Relaxed structures from a DFT study of Te on Ge's site at the coherent twin boundary on (111) in Ge (Fd-3m)

They can include metastable forms and reference structures, such as a clean host or a free molecule. Learned potentials proposed many of the starting structures, and made any amorphous part.

A guest at one site (Ge239Te), relaxed in r2SCAN:
240
Lattice="12.042 -6.9525 0 0 13.9049 0 0 0 32.7976" pbc="T T T"
Te 0.001 0.001 2.259
Ge 6.021 -3.475 2.431
Ge 10.007 -3.451 2.434
Ge 4.049 0.011 2.434
Ge 8.029 0.001 2.426
Ge 10.027 3.44 2.435
Ge 2.034 3.501 2.435
Ge 6.021 3.476 2.43
Ge 0.001 6.952 2.431
Ge 4.015 6.953 2.426
Ge 7.993 6.964 2.435
Ge 2.015 10.392 2.434
Ge 8.022 -4.631 3.273
Ge 2.136 -1.233 3.342
Ge 6.036 -1.166 3.27
Ge 10.036 -1.142 3.27
Ge 4.021 2.321 3.273
Ge 8.015 2.311 3.271
Ge 0 2.466 3.342
Ge 9.909 5.721 3.342
Ge 2.008 5.81 3.27
Ge 6.008 5.786 3.271
Ge 0 9.262 3.273
Ge 4.029 9.263 3.27
Ge 8.019 -4.63 5.726
Ge 6.025 -1.158 5.724
Ge 10.032 -1.155 5.724
Ge 4.022 2.322 5.726
Ge 8.026 2.313 5.724
Ge 2.01 5.797 5.724
Ge 6.016 5.794 5.724
Ge 0 9.26 5.726
Ge 4.015 9.265 5.724
Ge 2.01 -1.161 5.777
Ge 0 2.321 5.777
Ge 10.031 5.791 5.778
Ge 10.021 -5.785 6.562
Ge 4.03 -2.326 6.559
Ge 8.03 -2.315 6.553
Ge 2.022 1.167 6.562
Ge 6.023 1.157 6.553
Ge 10.034 1.159 6.553
Ge 4.014 4.637 6.553
Ge 8.013 4.626 6.56
Ge 0 4.653 6.559
Ge 2.01 8.111 6.553
Ge 6.02 8.11 6.553
Ge 0 11.571 6.562
Ge 10.034 -5.792 9.038
Ge 4.02 -2.32 9.036
Ge 8.03 -2.317 9.03
Ge 2.009 1.16 9.038
Ge 6.021 1.158 9.03
Ge 10.035 1.16 9.03
Ge 0.001 4.642 9.036
Ge 4.013 4.636 9.03
Ge 8.023 4.632 9.036
Ge 2.008 8.112 9.03
Ge 6.022 8.11 9.03
Ge 0.001 11.585 9.038
Ge 8.025 -4.634 9.853
Ge 2.009 -1.161 9.852
Ge 6.024 -1.158 9.853
Ge 10.033 -1.157 9.853
Ge 0 2.321 9.851
Ge 4.016 2.319 9.853
Ge 8.027 2.314 9.853
Ge 2.009 5.796 9.853
Ge 6.018 5.794 9.853
Ge 10.032 5.792 9.852
Ge 0 9.267 9.853
Ge 4.015 9.267 9.853
Ge 8.028 -4.634 12.306
Ge 2.009 -1.158 12.305
Ge 6.023 -1.158 12.305
Ge 10.035 -1.158 12.306
Ge 0.001 2.319 12.305
Ge 4.016 2.318 12.305
Ge 8.029 2.317 12.306
Ge 2.009 5.795 12.306
Ge 6.021 5.795 12.306
Ge 10.035 5.794 12.305
Ge 0.001 9.27 12.306
Ge 4.015 9.269 12.306
Ge 6.02 -3.476 13.12
Ge 10.035 -3.476 13.12
Ge 0 0 13.12
Ge 4.015 0 13.12
Ge 8.028 0 13.123
Ge 2.008 3.477 13.12
Ge 6.022 3.477 13.12
Ge 10.035 3.476 13.12
Ge 0 6.952 13.12
Ge 4.014 6.953 13.123
Ge 8.028 6.953 13.12
Ge 2.007 10.428 13.12
Ge 6.021 -3.475 15.575
Ge 10.036 -3.476 15.575
Ge 0.001 0 15.576
Ge 4.015 0.001 15.575
Ge 8.029 0 15.577
Ge 2.008 3.476 15.575
Ge 6.023 3.477 15.575
Ge 10.036 3.477 15.575
Ge 0.001 6.952 15.575
Ge 4.015 6.953 15.577
Ge 8.029 6.953 15.575
Ge 2.008 10.429 15.575
Ge 10.035 -5.794 16.392
Ge 4.013 -2.317 16.392
Ge 8.027 -2.318 16.391
Ge 2.007 1.159 16.392
Ge 6.021 1.16 16.391
Ge 10.036 1.159 16.391
Ge 0 4.634 16.392
Ge 4.015 4.634 16.391
Ge 8.029 4.635 16.392
Ge 2.006 8.111 16.391
Ge 6.021 8.112 16.391
Ge 0 11.587 16.392
Ge 10.035 -5.793 18.848
Ge 4.013 -2.316 18.848
Ge 8.027 -2.318 18.845
Ge 2.008 1.159 18.848
Ge 6.021 1.161 18.845
Ge 10.037 1.158 18.845
Ge 0.001 4.634 18.848
Ge 4.016 4.634 18.845
Ge 8.03 4.636 18.848
Ge 2.006 8.111 18.845
Ge 6.022 8.113 18.845
Ge 0.001 11.587 18.848
Ge 8.027 -4.635 19.664
Ge 2.006 -1.158 19.664
Ge 6.021 -1.156 19.659
Ge 10.033 -1.16 19.659
Ge 0 2.316 19.664
Ge 4.014 2.318 19.664
Ge 8.03 2.316 19.659
Ge 2.009 5.792 19.659
Ge 6.021 5.796 19.659
Ge 10.036 5.794 19.664
Ge 0 9.269 19.664
Ge 4.012 9.269 19.659
Ge 8.027 -4.633 22.118
Ge 2.006 -1.157 22.117
Ge 6.021 -1.154 22.11
Ge 10.033 -1.161 22.11
Ge 0.001 2.316 22.117
Ge 4.017 2.319 22.118
Ge 8.033 2.317 22.11
Ge 2.011 5.791 22.11
Ge 6.023 5.799 22.11
Ge 10.038 5.795 22.117
Ge 0.001 9.268 22.118
Ge 4.011 9.269 22.11
Ge 6.013 -3.471 22.922
Ge 10.036 -3.477 22.936
Ge 0 0 22.944
Ge 4.014 0 22.936
Ge 8.028 0 22.935
Ge 2.007 3.476 22.936
Ge 6.03 3.481 22.923
Ge 10.035 3.477 22.936
Ge 0 6.943 22.922
Ge 4.014 6.953 22.935
Ge 8.029 6.952 22.936
Ge 2.007 10.429 22.936
Ge 6.006 -3.467 25.393
Ge 10.034 -3.48 25.413
Ge 0.001 0 25.423
Ge 4.012 0.003 25.413
Ge 8.028 0 25.413
Ge 2.009 3.473 25.413
Ge 6.037 3.485 25.393
Ge 10.039 3.477 25.413
Ge 0 6.935 25.393
Ge 4.014 6.953 25.413
Ge 8.031 6.956 25.413
Ge 2.003 10.429 25.413
Ge 8.007 -4.622 26.202
Ge 2.009 -1.159 26.248
Ge 6.019 -1.155 26.232
Ge 10.035 -1.162 26.231
Ge 0.001 2.319 26.248
Ge 4.037 2.331 26.202
Ge 8.033 2.32 26.232
Ge 2.009 5.791 26.232
Ge 6.025 5.797 26.232
Ge 10.036 5.794 26.247
Ge 0.001 9.245 26.202
Ge 4.011 9.272 26.231
Ge 7.999 -4.618 28.641
Ge 4.041 2.333 28.641
Ge 0 9.236 28.641
Ge 6.017 -1.151 28.689
Ge 10.03 -1.167 28.689
Ge 1.99 -1.15 28.707
Ge -0.001 2.298 28.707
Ge 8.037 2.318 28.689
Ge 2.012 5.786 28.689
Ge 6.026 5.801 28.689
Ge 10.052 5.804 28.706
Ge 4.004 9.27 28.689
Ge 9.986 -5.765 29.497
Ge 4.007 -2.312 29.494
Ge 8.017 -2.318 29.491
Ge 10.042 1.149 29.49
Ge 2.055 1.186 29.498
Ge 6.026 1.171 29.49
Ge 0.001 4.626 29.494
Ge 4.027 4.633 29.49
Ge 8.037 4.64 29.494
Ge 2.001 8.102 29.491
Ge 6.016 8.122 29.49
Ge 0.001 11.531 29.497
Ge 0 0 31.57
Ge 9.976 -5.759 31.962
Ge 4.014 -2.317 31.956
Ge 8.02 -2.31 31.952
Ge 10.033 1.148 31.953
Ge 2.066 1.192 31.963
Ge 6.032 1.163 31.951
Ge 0.001 4.634 31.956
Ge 4.023 4.642 31.951
Ge 8.03 4.636 31.955
Ge 2.009 8.1 31.952
Ge 6.01 8.115 31.953
Ge 0 11.519 31.962
Ge 6.02 -3.475 32.77
Ge 10.024 -3.458 32.777
Ge 4.036 0.003 32.777
Ge 8.028 0 32.762
Ge 2.02 3.494 32.777
Ge 6.024 3.478 32.77
Ge 10.026 3.457 32.777
Ge 0 6.951 32.77
Ge 4.014 6.952 32.762
Ge 8.007 6.954 32.777
Ge 2.017 10.41 32.777

A guest at one site (Ge239Te), relaxed in r2SCAN:
240
Lattice="12.042 -6.9525 0 0 13.9049 0 0 0 32.7976" pbc="T T T"
Ge 6.025 3.478 -0.003
Ge 10.018 -3.453 2.437
Ge 4.062 0.036 2.428
Ge 7.996 -0.042 2.441
Ge 12.023 -0.004 2.444
Ge 10.058 3.42 2.412
Ge 2.062 3.5 2.428
Ge 3.962 6.946 2.441
Ge 7.991 7 2.412
Ge 2.018 10.402 2.437
Ge 6.008 10.415 2.444
Ge 6.056 3.496 2.457
Te 11.892 6.866 2.499
Ge 8.045 2.272 3.244
Ge 5.99 5.831 3.244
Ge 8.024 -4.619 3.268
Ge 2.154 -1.21 3.305
Ge 6.011 -1.192 3.267
Ge 10.019 -1.149 3.268
Ge 4.048 2.337 3.274
Ge 0.029 2.471 3.305
Ge 1.974 5.802 3.267
Ge 0.012 9.258 3.268
Ge 4.014 9.251 3.268
Ge 9.054 5.227 3.667
Ge 8.028 -4.635 5.725
Ge 6.028 -1.155 5.722
Ge 10.034 -1.155 5.723
Ge 4.033 2.328 5.73
Ge 8.036 2.34 5.708
Ge 2.014 5.798 5.722
Ge 6.045 5.789 5.708
Ge 0 9.27 5.725
Ge 4.017 9.267 5.723
Ge 2.021 -1.157 5.756
Ge 0.009 2.329 5.756
Ge 10.063 5.81 5.785
Ge 4.034 -2.323 6.549
Ge 8.032 -2.319 6.544
Ge 2.028 1.171 6.548
Ge 6.043 1.164 6.543
Ge 10.027 1.165 6.545
Ge 0.005 4.655 6.549
Ge 4.03 4.651 6.543
Ge 2.008 8.115 6.544
Ge 6.022 8.102 6.545
Ge 10.041 -5.777 6.563
Ge 8.044 4.644 6.594
Ge 0.017 11.584 6.563
Ge 10.035 -5.789 9.037
Ge 8.028 -2.317 9.023
Ge 12.04 -2.316 9.03
Ge 2.009 1.16 9.029
Ge 6.024 1.157 9.023
Ge 10.032 1.162 9.024
Ge 4.014 4.638 9.023
Ge 2.007 8.111 9.023
Ge 6.022 8.107 9.024
Ge 0.004 11.585 9.037
Ge 4.014 11.585 9.03
Ge 8.003 4.621 9.062
Ge 6.021 -1.159 9.845
Ge 10.031 -1.156 9.845
Ge 4.017 2.319 9.843
Ge 12.041 2.314 9.85
Ge 2.006 5.794 9.845
Ge 10.024 5.787 9.846
Ge 4.015 9.265 9.845
Ge 8.024 9.271 9.85
Ge 2.007 -1.158 9.85
Ge 0.001 2.317 9.85
Ge 8.024 2.307 9.867
Ge 6.01 5.795 9.867
Ge 2.009 -1.157 12.303
Ge 6.022 -1.159 12.3
Ge 10.034 -1.159 12.3
Ge 0.002 2.318 12.303
Ge 4.015 2.318 12.299
Ge 8.028 2.307 12.315
Ge 12.04 2.315 12.303
Ge 2.007 5.795 12.3
Ge 6.012 5.798 12.315
Ge 10.039 5.796 12.299
Ge 4.013 9.27 12.3
Ge 8.025 9.27 12.303
Ge 10.033 -3.477 13.115
Ge 0 0 13.12
Ge 4.015 0.001 13.117
Ge 8.027 -0.007 13.127
Ge 12.041 -0.002 13.118
Ge 2.008 3.477 13.117
Ge 6.02 3.476 13.119
Ge 10.034 3.477 13.116
Ge 4.008 6.955 13.127
Ge 8.028 6.951 13.116
Ge 2.005 10.428 13.115
Ge 6.018 10.429 13.118
Ge 6.019 -3.476 15.574
Ge 10.035 -3.477 15.572
Ge 0.002 0.001 15.574
Ge 4.015 0 15.573
Ge 8.028 -0.005 15.579
Ge 2.008 3.477 15.573
Ge 6.02 3.476 15.574
Ge 10.035 3.476 15.572
Ge -0.001 6.951 15.574
Ge 4.009 6.955 15.579
Ge 8.028 6.953 15.572
Ge 2.006 10.429 15.572
Ge 10.035 -5.794 16.389
Ge 4.012 -2.318 16.39
Ge 8.027 -2.322 16.393
Ge 2.008 1.159 16.39
Ge 6.02 1.158 16.391
Ge 10.034 1.158 16.389
Ge -0.001 4.634 16.39
Ge 4.013 4.635 16.391
Ge 8.027 4.634 16.388
Ge 2.003 8.113 16.393
Ge 6.02 8.111 16.389
Ge -0.001 11.587 16.389
Ge 10.035 -5.794 18.844
Ge 4.013 -2.317 18.845
Ge 8.028 -2.32 18.847
Ge 2.008 1.159 18.844
Ge 6.021 1.158 18.845
Ge 10.035 1.158 18.844
Ge 0 4.634 18.845
Ge 4.013 4.635 18.845
Ge 8.028 4.635 18.844
Ge 2.005 8.112 18.847
Ge 6.02 8.111 18.844
Ge 0 11.587 18.844
Ge 2.006 -1.159 19.66
Ge 6.02 -1.16 19.66
Ge 10.034 -1.16 19.66
Ge 0 2.316 19.66
Ge 4.013 2.317 19.661
Ge 8.027 2.317 19.659
Ge 12.04 2.317 19.662
Ge 2.006 5.793 19.66
Ge 6.02 5.794 19.659
Ge 10.034 5.793 19.659
Ge 4.013 9.269 19.66
Ge 8.027 9.268 19.662
Ge 8.028 -4.636 22.114
Ge 2.007 -1.158 22.113
Ge 6.022 -1.158 22.113
Ge 10.035 -1.159 22.113
Ge 0.001 2.317 22.113
Ge 4.015 2.318 22.113
Ge 8.029 2.318 22.112
Ge 2.008 5.794 22.113
Ge 6.022 5.795 22.112
Ge 10.036 5.794 22.112
Ge -0.001 9.27 22.114
Ge 4.014 9.27 22.113
Ge 6.02 -3.476 22.933
Ge 10.035 -3.478 22.931
Ge 0 0 22.934
Ge 4.014 0 22.932
Ge 8.028 0 22.933
Ge 2.007 3.476 22.932
Ge 6.022 3.477 22.931
Ge 10.034 3.477 22.933
Ge 0 6.952 22.933
Ge 4.014 6.952 22.933
Ge 8.028 6.951 22.933
Ge 2.005 10.429 22.931
Ge 6.02 -3.475 25.409
Ge 10.035 -3.478 25.406
Ge 0.001 0.001 25.41
Ge 4.017 0.001 25.408
Ge 8.029 0.001 25.409
Ge 2.009 3.478 25.408
Ge 6.024 3.478 25.406
Ge 10.034 3.477 25.408
Ge 0 6.951 25.409
Ge 4.015 6.953 25.409
Ge 8.028 6.951 25.408
Ge 2.005 10.43 25.406
Ge 8.028 -4.636 26.226
Ge 2.011 -1.157 26.226
Ge 6.024 -1.158 26.23
Ge 10.036 -1.161 26.226
Ge 0.003 2.32 26.226
Ge 4.019 2.32 26.224
Ge 8.029 2.319 26.23
Ge 2.009 5.796 26.23
Ge 6.023 5.794 26.23
Ge 10.036 5.795 26.23
Ge -0.001 9.27 26.226
Ge 4.012 9.273 26.226
Ge 2.014 -1.159 28.679
Ge 6.025 -1.157 28.684
Ge 10.036 -1.163 28.677
Ge 0.003 2.324 28.679
Ge 4.025 2.324 28.676
Ge 8.03 2.319 28.683
Ge 12.037 2.312 28.678
Ge 2.01 5.797 28.684
Ge 6.023 5.794 28.683
Ge 10.032 5.792 28.683
Ge 4.01 9.273 28.677
Ge 8.021 9.269 28.678
Ge 10.038 -5.79 29.484
Ge 4.02 -2.316 29.5
Ge 8.031 -2.322 29.497
Ge 2.016 1.164 29.481
Ge 6.026 1.16 29.502
Ge 10.032 1.151 29.495
Ge 0.004 4.639 29.5
Ge 4.018 4.639 29.502
Ge 8.028 4.635 29.507
Ge 2.005 8.116 29.497
Ge 6.012 8.113 29.495
Ge 0.004 11.588 29.484
Ge 10.013 -5.774 31.94
Ge 2.06 1.19 31.937
Ge 10.032 1.151 31.949
Ge 6.013 8.113 31.949
Ge 0.006 11.559 31.94
Ge 4.026 -2.32 31.957
Ge 8.027 -2.318 31.953
Ge 6.038 1.166 31.958
Ge 0.004 4.647 31.957
Ge 4.029 4.646 31.958
Ge 8.029 4.636 31.963
Ge 2.006 8.111 31.953
Ge 0.029 0.017 32.616
Ge 6.028 -3.482 32.783
Ge 10.042 -3.464 32.777
Ge 4.038 -0.002 32.771
Ge 8.031 -0.011 32.783
Ge 2.017 3.498 32.771
Ge 10.038 3.466 32.766
Ge -0.001 6.961 32.783
Ge 4.006 6.961 32.783
Ge 8.02 6.96 32.766
Ge 2.021 10.428 32.777

A guest at one site (Ge239Te), relaxed in r2SCAN:
240
Lattice="12.042 -6.9525 0 0 13.9049 0 0 0 32.7976" pbc="T T T"
Ge 9.995 -3.433 2.435
Te 0.001 -0.001 2.448
Ge 4.069 0.013 2.435
Ge 8.03 0.001 2.439
Ge 10.022 3.419 2.434
Ge 2.048 3.514 2.435
Ge 6.027 3.478 2.444
Ge -0.001 6.944 2.445
Ge 4.017 6.951 2.439
Ge 7.973 6.967 2.434
Ge 2.026 10.37 2.435
Ge 6.015 10.43 2.445
Ge 8.02 -4.631 3.278
Ge 6.041 -1.166 3.272
Ge 10.029 -1.135 3.274
Ge 4.023 2.321 3.279
Ge 8.014 2.301 3.272
Ge 2.012 5.812 3.272
Ge 6.001 5.787 3.272
Ge 0.001 9.258 3.278
Ge 4.033 9.251 3.274
Ge 12.04 -4.359 3.37
Ge 9.797 5.655 3.369
Ge 2.246 12.604 3.37
Ge 8.021 -4.629 5.732
Ge 6.022 -1.159 5.726
Ge 10.039 -1.159 5.727
Ge 4.029 2.324 5.732
Ge 8.033 2.319 5.726
Ge 2.009 5.792 5.726
Ge 6.026 5.795 5.726
Ge 0.004 9.258 5.732
Ge 4.018 9.27 5.727
Ge 2.031 -1.17 5.784
Ge 0.004 2.341 5.784
Ge 10.023 5.785 5.784
Ge 10.027 -5.784 6.556
Ge 4.038 -2.33 6.582
Ge 8.031 -2.311 6.554
Ge 2.025 1.167 6.554
Ge 6.03 1.157 6.555
Ge 10.034 1.157 6.556
Ge 4.018 4.641 6.555
Ge 8.014 4.625 6.578
Ge 0.002 4.659 6.582
Ge 2.016 8.108 6.554
Ge 6.021 8.109 6.556
Ge 0.006 11.572 6.556
Ge 10.04 -5.791 9.037
Ge 8.035 -2.315 9.034
Ge 2.012 1.16 9.036
Ge 6.027 1.158 9.034
Ge 10.038 1.16 9.036
Ge 4.019 4.638 9.034
Ge 2.014 8.113 9.034
Ge 6.025 8.11 9.036
Ge 0.006 11.588 9.037
Ge 4.033 -2.324 9.057
Ge 8.021 4.629 9.054
Ge 0.006 4.652 9.057
Ge 8.03 -4.634 9.854
Ge 2.015 -1.161 9.854
Ge 6.033 -1.156 9.865
Ge 10.034 -1.154 9.865
Ge 0.004 2.323 9.854
Ge 4.019 2.319 9.852
Ge 8.03 2.312 9.864
Ge 2.017 5.8 9.865
Ge 6.019 5.796 9.864
Ge 10.036 5.792 9.852
Ge 0.004 9.268 9.854
Ge 4.019 9.264 9.865
Ge 8.031 -4.635 12.307
Ge 2.011 -1.158 12.306
Ge 6.029 -1.156 12.315
Ge 10.034 -1.157 12.314
Ge 0.004 2.318 12.306
Ge 4.017 2.317 12.305
Ge 8.032 2.314 12.314
Ge 2.015 5.797 12.315
Ge 6.021 5.796 12.314
Ge 10.039 5.794 12.305
Ge 0.004 9.27 12.307
Ge 4.017 9.265 12.314
Ge 6.023 -3.476 13.122
Ge 10.038 -3.477 13.122
Ge 0.003 0 13.122
Ge 4.017 0 13.121
Ge 8.031 0.001 13.136
Ge 2.01 3.476 13.121
Ge 6.023 3.476 13.122
Ge 10.038 3.476 13.121
Ge 0.003 6.951 13.122
Ge 4.018 6.952 13.136
Ge 8.031 6.952 13.121
Ge 2.009 10.429 13.122
Ge 6.022 -3.478 15.576
Ge 10.036 -3.478 15.577
Ge 0.001 -0.001 15.577
Ge 4.015 -0.001 15.576
Ge 8.029 -0.001 15.587
Ge 2.008 3.474 15.576
Ge 6.022 3.475 15.577
Ge 10.037 3.475 15.576
Ge 0.001 6.951 15.576
Ge 4.015 6.951 15.587
Ge 8.029 6.951 15.576
Ge 2.007 10.428 15.577
Ge 8.028 -2.321 16.393
Ge 2.007 1.157 16.392
Ge 6.019 1.158 16.394
Ge 10.037 1.158 16.394
Ge 0 4.633 16.391
Ge 4.014 4.631 16.394
Ge 8.029 4.633 16.391
Ge 2.005 8.11 16.394
Ge 6.023 8.11 16.394
Ge 10.035 8.109 16.393
Ge 0 11.586 16.393
Ge 4.014 11.586 16.391
Ge 8.026 -2.322 18.846
Ge 2.006 1.156 18.845
Ge 6.018 1.158 18.847
Ge 10.036 1.156 18.846
Ge -0.001 4.632 18.846
Ge 4.013 4.63 18.847
Ge 8.027 4.633 18.845
Ge 12.041 4.632 18.847
Ge 2.003 8.109 18.846
Ge 6.021 8.11 18.846
Ge 10.033 8.108 18.847
Ge 4.013 11.585 18.846
Ge 12.04 -4.639 19.66
Ge 6.019 -1.161 19.658
Ge 10.032 -1.163 19.657
Ge 4.011 2.314 19.664
Ge 8.027 2.314 19.658
Ge 12.04 2.315 19.664
Ge 2.006 5.79 19.658
Ge 6.019 5.791 19.658
Ge 10.033 5.791 19.661
Ge 4.011 9.266 19.657
Ge 8.026 9.266 19.664
Ge 2.005 12.743 19.66
Ge 12.04 -4.638 22.112
Ge 6.019 -1.161 22.109
Ge 10.031 -1.163 22.108
Ge 4.012 2.314 22.116
Ge 8.027 2.314 22.109
Ge 12.04 2.313 22.115
Ge 2.006 5.79 22.11
Ge 6.019 5.791 22.109
Ge 10.033 5.791 22.113
Ge 4.01 9.266 22.108
Ge 8.025 9.267 22.115
Ge 2.005 12.743 22.112
Ge 10.033 -3.48 22.93
Ge 4.011 -0.006 22.932
Ge 8.025 -0.003 22.929
Ge 12.038 -0.01 22.925
Ge 2.003 3.474 22.932
Ge 6.021 3.474 22.924
Ge 10.031 3.472 22.931
Ge 4.012 6.949 22.929
Ge 8.024 6.948 22.931
Ge 12.039 6.949 22.932
Ge 2.004 10.426 22.93
Ge 6.012 10.427 22.925
Ge 10.032 -3.479 25.404
Ge 4.013 -0.004 25.406
Ge 8.027 -0.002 25.405
Ge 12.04 -0.012 25.396
Ge 2.005 3.474 25.406
Ge 6.025 3.476 25.397
Ge 10.032 3.472 25.405
Ge 4.013 6.949 25.405
Ge 8.024 6.95 25.405
Ge 12.04 6.95 25.408
Ge 2.005 10.424 25.404
Ge 6.011 10.43 25.396
Ge 12.04 -4.636 26.225
Ge 6.02 -1.161 26.225
Ge 10.033 -1.163 26.225
Ge 4.019 2.318 26.212
Ge 8.026 2.315 26.226
Ge 12.04 2.304 26.21
Ge 2.006 5.791 26.225
Ge 6.019 5.791 26.226
Ge 10.032 5.79 26.225
Ge 4.011 9.267 26.225
Ge 8.017 9.272 26.21
Ge 2.007 12.742 26.225
Ge 12.039 -4.636 28.679
Ge 6.021 -1.161 28.679
Ge 10.032 -1.162 28.679
Ge 4.025 2.322 28.66
Ge 8.025 2.313 28.679
Ge 12.04 2.296 28.657
Ge 2.007 5.792 28.679
Ge 6.017 5.791 28.679
Ge 10.031 5.79 28.678
Ge 4.011 9.265 28.679
Ge 8.01 9.276 28.657
Ge 2.006 12.741 28.679
Ge 8.026 -2.32 29.495
Ge 12.041 -2.317 29.493
Ge 2.018 1.163 29.469
Ge 6.019 1.156 29.495
Ge 10.033 1.154 29.493
Ge 4.013 4.632 29.495
Ge 8.024 4.631 29.494
Ge 12.04 4.613 29.466
Ge 2.006 8.108 29.495
Ge 6.017 8.109 29.493
Ge 10.017 8.117 29.466
Ge 4.015 11.583 29.493
Ge 2.043 1.178 31.917
Ge 9.993 8.134 31.914
Ge 0 11.536 31.914
Ge 4.024 -2.324 31.951
Ge 8.024 -2.317 31.953
Ge 6.024 1.158 31.952
Ge 10.033 1.152 31.951
Ge 0.001 4.644 31.951
Ge 4.017 4.635 31.952
Ge 8.019 4.628 31.951
Ge 2.007 8.105 31.953
Ge 6.016 8.11 31.951
Ge 12.036 6.947 32.496
Ge 10.041 -3.465 32.772
Ge 4.021 -0.01 32.773
Ge 8.028 -0.001 32.778
Ge 12.041 0.004 32.783
Ge 2.004 3.484 32.773
Ge 6.016 3.472 32.783
Ge 10.024 3.471 32.772
Ge 4.014 6.95 32.778
Ge 8.02 6.943 32.771
Ge 2.021 10.425 32.772
Ge 6.026 10.422 32.783
